Relaxed surfaces of ScTiCuSe2S2 (P4122)

Miller indices refer to the conventional cell with roughly a = 7.4 Å, c = 10.4 Å. A slab's termination, or an adsorbate's site, needn't be the most stable one. Unless it was free, the lattice is the bulk crystal's, which may come from another functional.

A (110) slab (8 Cu, 16 S, 8 Sc, 16 Se and 8 Ti atoms), relaxed in r2SCAN:
56
Lattice="10.355 0 0 0 10.4839 0 0 0 25.3839" pbc="T T F"
S 0.2 1.337 8.593
Se 2.73 3.724 8.589
Se 5.113 6.722 8.615
S 7.519 9.227 8.586
Se 7.854 4.12 8.69
S 2.775 9.375 8.738
S 4.992 1.091 8.752
Se 0.058 6.512 8.864
Ti 2.478 1.305 9.01
Sc 0.158 3.817 9.041
Sc 7.707 6.785 9.032
Ti 5.216 9.127 9.037
Cu 6.815 2.168 9.265
Cu 9.038 0.032 9.651
Cu 3.88 5.237 10.133
Sc 2.494 9.015 11.203
Ti 0.055 6.516 11.333
Se 10.21 9.049 11.346
Se 2.474 1.243 11.422
Sc 5.124 1.406 11.362
Se 7.83 1.434 11.359
Ti 7.664 3.975 11.365
Se 5.161 9.183 11.448
S 5.273 3.986 11.479
S 10.187 4.074 11.48
S 7.897 6.419 11.474
S 2.477 6.464 11.522
Cu 1.276 2.886 12.691
Cu 6.454 7.598 12.693
Se 10.339 1.301 13.936
S 7.654 4.02 13.862
S 2.72 4.065 13.91
S 5.01 6.41 13.904
S 0.095 6.498 13.905
Se 5.032 1.434 14.038
Ti 2.487 6.509 14.019
Se 2.652 9.05 14.025
Sc 10.302 9.078 14.022
Se 7.651 9.241 13.962
Ti 5.232 3.968 14.051
Sc 7.672 1.469 14.181
Cu 9.057 5.247 15.251
Cu 3.861 10.452 15.733
Cu 1.637 8.316 16.119
Ti 0.038 1.357 16.347
Sc 5.335 6.667 16.343
Sc 2.53 3.699 16.352
Ti 7.655 9.179 16.374
Se 5.236 3.972 16.52
S 7.952 1.109 16.645
S 10.169 9.393 16.631
Se 2.677 6.364 16.694
S 2.341 1.257 16.798
Se 10.29 3.762 16.769
Se 7.907 6.76 16.794
S 5.377 9.147 16.791

A (110) slab (8 Cu, 16 S, 8 Sc, 16 Se and 8 Ti atoms), relaxed in r2SCAN:
56
Lattice="10.355 0 0 0 10.4839 0 0 0 25.0197" pbc="T T F"
Se 5.152 3.908 8.194
Se 2.614 6.576 8.194
S 7.863 1.11 8.637
Se 10.247 3.693 8.556
Sc 2.592 3.999 8.617
Sc 5.174 6.485 8.617
Se 7.874 6.791 8.556
S 10.258 9.374 8.637
S 2.295 1.38 8.668
S 5.471 9.104 8.668
Ti 10.186 1.221 9.008
Ti 7.935 9.263 9.008
Cu 3.883 0 9.218
Cu 6.349 2.467 9.683
Cu 1.417 8.017 9.683
S 5.042 1.204 11.123
S 2.725 9.28 11.123
Ti 2.596 1.292 11.174
Se 2.607 3.815 11.216
Sc 10.293 3.916 11.221
Sc 7.828 6.568 11.221
Se 5.159 6.669 11.216
Ti 5.171 9.192 11.174
S 0.095 1.32 11.281
Se 7.637 3.918 11.301
Se 0.129 6.566 11.301
S 7.671 9.164 11.281
Cu 9.061 0 12.424
Cu 3.883 5.242 12.596
Se 2.46 1.324 13.719
S 5.273 3.922 13.738
S 2.493 6.562 13.738
Se 5.307 9.16 13.719
Sc 5.116 1.326 13.799
Se 7.785 1.427 13.804
Ti 7.773 3.95 13.845
Ti 10.348 6.534 13.845
Se 10.337 9.057 13.804
Sc 2.65 9.158 13.799
S 10.219 4.038 13.896
S 7.902 6.446 13.896
Cu 1.172 2.775 15.337
Cu 6.594 7.709 15.337
Cu 9.061 5.242 15.801
Ti 5.009 4.021 16.012
Ti 2.758 6.462 16.012
Sc 7.77 1.243 16.403
S 7.472 3.862 16.352
S 2.686 4.132 16.383
S 5.08 6.352 16.383
S 0.294 6.622 16.352
Sc 10.352 9.241 16.403
Se 5.069 1.549 16.463
Se 2.697 8.935 16.463
Se 10.329 1.334 16.826
Se 7.792 9.15 16.826

A (001) slab (8 Cu, 16 S, 8 Sc, 16 Se and 8 Ti atoms), relaxed in r2SCAN with the first 26 atoms held:
56
Lattice="7.4132 0 0 0 14.8265 0 0 0 25.255" pbc="T T F"
S 1.966 3.658 11.213
S 1.966 11.072 11.213
Se 5.483 0.111 11.252
Ti 3.707 1.944 11.333
Sc 0 1.981 11.333
Se 5.483 7.524 11.252
Sc 0 9.395 11.333
Ti 3.707 9.358 11.333
Se 1.93 0.111 11.414
Se 1.93 7.524 11.414
S 5.447 3.658 11.453
S 5.447 11.072 11.453
Cu 1.982 5.431 12.627
Cu 1.982 12.844 12.627
S 3.755 1.966 13.802
Se 7.302 5.483 13.841
S 3.755 9.379 13.802
Se 7.302 12.896 13.841
Sc 5.432 0 13.922
Ti 5.469 3.707 13.922
Sc 5.432 7.413 13.922
Ti 5.469 11.12 13.922
Se 7.302 1.93 14.003
S 3.755 5.447 14.042
Se 7.302 9.344 14.003
S 3.755 12.861 14.042
S 3.599 5.365 8.501
Se 0.273 9.318 8.51
Se 0.18 1.924 8.614
Se 0.125 5.41 8.605
Se 0.112 12.908 8.633
S 3.603 12.87 8.556
Sc 1.987 0.005 8.848
S 3.458 9.356 8.78
S 3.635 1.946 8.924
Ti 1.953 3.732 8.934
Sc 1.975 7.211 8.852
Ti 1.932 11.355 8.931
Cu 5.538 9.04 9.234
Cu 5.446 5.332 9.838
Cu 5.441 12.83 9.912
Cu 2.005 9.386 15.335
Cu 2.072 1.97 15.427
Cu 5.817 1.853 16.023
Ti 3.563 5.552 16.324
S 5.469 11.227 16.34
Ti 3.586 12.817 16.322
Sc 0.086 5.509 16.413
Sc 0.107 12.777 16.394
S 5.467 3.927 16.468
Se 5.469 7.248 16.615
Se 1.977 14.663 16.603
S 1.99 3.86 16.701
Se 1.946 7.343 16.674
S 2.016 11.187 16.741
Se 5.533 14.54 16.77

A (111) slab (12 Cu, 24 S, 12 Sc, 24 Se and 12 Ti atoms), relaxed in r2SCAN with the first 30 atoms held:
84
Lattice="10.4839 0 0 5.242 11.6062 0 0 0 28.4405" pbc="T T F"
S 4.045 2.872 11.637
Cu 2.803 1.039 12.127
S 9.287 10.812 12.617
S 6.439 4.968 12.698
Se 11.927 5.012 12.696
Se 14.282 10.837 12.653
Ti 11.73 10.928 12.654
Ti 3.996 5.066 12.769
Cu 5.242 9.07 13.459
S 6.507 1.546 13.725
Se 9.197 7.393 13.725
Sc 11.885 7.446 13.8
S 3.977 7.247 13.928
Se 1.286 1.47 13.963
Sc 9.083 1.561 13.961
Cu 7.681 5.658 14.465
S 3.977 4.07 15.003
Sc 9.083 9.756 14.969
Se 11.77 9.847 14.968
Sc 11.885 3.871 15.131
Se 9.197 3.924 15.205
S 6.507 9.77 15.205
Cu 5.242 2.247 15.472
Ti 3.996 6.25 16.162
S 6.439 6.349 16.233
Se 11.927 6.305 16.234
Ti 1.246 0.389 16.277
Se 3.799 0.48 16.277
S 9.287 0.505 16.314
Cu 13.287 10.278 16.804
Se 3.472 1.686 7.666
S 9.569 1.539 7.815
S 11.376 7.435 7.755
Se 7.024 7.359 7.855
Ti 1.195 1.984 8.538
Ti 9.376 7.707 8.562
Se 14.405 9.644 8.869
Se 6.532 3.822 9.147
S 11.882 4.125 9.133
Cu 4.666 0.324 9.169
Cu 8.773 3.035 9.203
Sc 6.469 9.552 9.245
Sc 3.899 3.784 9.354
S 9.091 9.834 9.387
Cu 12.635 8.106 9.501
Sc 9.03 0.269 10.103
Se 1.231 0.428 10.402
Se 3.934 6.216 10.404
Sc 6.614 6.182 10.368
S 6.457 0.545 10.49
S 9.229 6.433 10.47
Cu 10.498 4.593 10.807
S 11.688 8.727 11.52
Ti 6.543 2.742 11.61
Se 9.063 2.803 11.587
Se 6.655 8.545 11.597
Ti 9.283 8.672 11.63
S 4.074 8.481 17.202
Ti 9.274 2.656 17.331
Se 6.658 2.807 17.319
S 1.204 2.605 17.387
Se 9.061 8.545 17.355
Ti 6.577 8.561 17.389
Cu 10.49 6.752 18.105
S 9.234 4.903 18.443
S 6.462 10.806 18.422
Se 3.925 5.121 18.49
Se 11.728 10.939 18.493
Sc 6.617 5.185 18.578
Sc 9.052 10.927 18.899
Cu 2.171 3.261 19.395
S 9.092 1.523 19.537
Sc 3.894 7.587 19.519
Sc 6.436 1.781 19.674
Se 6.535 7.572 19.696
S 11.889 7.276 19.755
Cu 15.164 11.034 19.752
Se 3.888 1.677 19.973
Ti 9.364 3.657 20.367
Ti 11.744 9.416 20.394
S 11.379 3.922 21.135
Se 6.999 3.992 21.056
S 9.704 9.866 21.102
Se 14.047 9.645 21.264

A (210) slab (16 Cu, 32 S, 16 Sc, 32 Se and 16 Ti atoms), relaxed in r2SCAN:
112
Lattice="10.355 0 0 0 16.5765 0 0 0 28.1228" pbc="T T F"
Se 10.089 0.583 7.433
Se 5.637 1.204 7.425
Se 2.586 11.85 7.714
S 7.487 4.044 8.037
Se 7.578 11.827 8.222
S 2.803 3.479 8.284
Sc 8.059 1.68 8.5
Sc 4.906 12.032 8.503
Ti 5.152 3.344 8.573
S 0.273 5.867 8.826
Cu 4.423 16.335 8.84
S 4.929 5.728 9.122
S 10.167 14 9.223
S 5.378 14.326 9.329
Ti 2.505 5.705 9.378
Cu 7.144 5.87 9.483
Ti 7.842 13.924 9.526
Cu 9.178 4.316 9.59
Ti 10.314 16.265 9.641
Se 2.672 8.153 9.693
Cu 1.518 12.511 9.672
Se 7.79 8.175 9.882
S 2.451 16.459 9.918
Sc 0.112 8.004 10.114
S 7.883 16.284 10.051
Sc 2.445 2.354 10.528
Se 10.112 2.31 10.581
Sc 7.736 10.686 10.689
Se 5.227 2.526 10.831
Se 0.102 10.633 10.752
Se 5.06 10.905 10.82
S 2.678 13.368 11.488
Cu 6.501 0.59 11.591
Se 2.456 4.88 11.641
Sc 5.134 5.135 11.618
Ti 5.067 13.403 11.638
Se 7.85 5.055 11.702
Cu 3.778 8.981 11.659
S 7.632 13.148 11.65
S 0.089 15.723 12.229
Ti 2.466 15.71 12.268
S 5.016 15.668 12.411
Ti 7.67 7.475 12.459
S 10.2 7.512 12.547
S 5.266 7.497 12.556
Se 2.589 1.536 13.1
S 7.865 9.822 13.129
Ti 10.344 9.883 13.148
Cu 9.028 14.195 13.122
Sc 10.252 1.509 13.207
S 2.446 9.815 13.318
Se 7.617 1.668 13.423
Cu 1.252 5.989 13.44
Sc 2.531 12.355 13.857
Se 10.246 12.284 13.97
Se 5.193 12.527 13.975
Se 0.015 4.049 14.148
Se 5.068 4.292 14.153
Sc 7.708 4.222 14.265
Cu 6.429 10.588 14.683
Se 2.44 14.909 14.7
S 7.623 6.761 14.805
Sc 5.075 15.068 14.916
Cu 3.85 2.381 15
Ti 5.167 6.694 14.974
S 2.687 6.754 14.994
Se 7.766 15.04 15.022
S 0.089 9.08 15.566
S 5.022 9.065 15.576
S 10.193 0.909 15.712
Ti 2.493 9.102 15.664
S 5.267 0.853 15.894
Ti 7.644 0.866 15.855
Se 2.672 11.521 16.421
Ti 10.244 3.174 16.484
S 2.454 3.429 16.472
Cu 8.956 7.595 16.464
Sc 10.312 11.442 16.505
Se 7.634 11.697 16.482
Cu 1.323 15.987 16.532
S 7.855 3.208 16.634
Se 10.237 5.671 17.303
Se 0.049 14.05 17.292
Sc 2.559 5.891 17.434
Se 5.28 5.944 17.371
Se 4.935 14.266 17.542
Sc 7.622 14.223 17.595
Sc 5.29 8.573 18.009
S 2.706 0.292 18.072
S 7.628 0.118 18.205
Se 2.613 8.402 18.241
Se 7.85 8.423 18.43
Ti 5.137 0.312 18.482
Cu 6.696 4.066 18.451
Cu 4.001 12.261 18.533
Ti 2.665 2.653 18.597
Cu 1.966 10.706 18.64
Ti 7.682 10.871 18.745
S 0.201 2.25 18.794
S 4.99 2.577 18.9
S 10.107 10.849 19.001
Cu 9.601 0.242 19.282
S 5.45 10.709 19.297
Ti 10.329 13.233 19.55
Sc 10.084 4.545 19.62
Sc 2.881 14.896 19.623
S 7.981 13.097 19.839
Se 2.401 4.749 19.901
S 2.309 12.533 20.085
Se 7.764 4.726 20.408
Se 0.46 15.373 20.698
Se 4.912 15.993 20.69
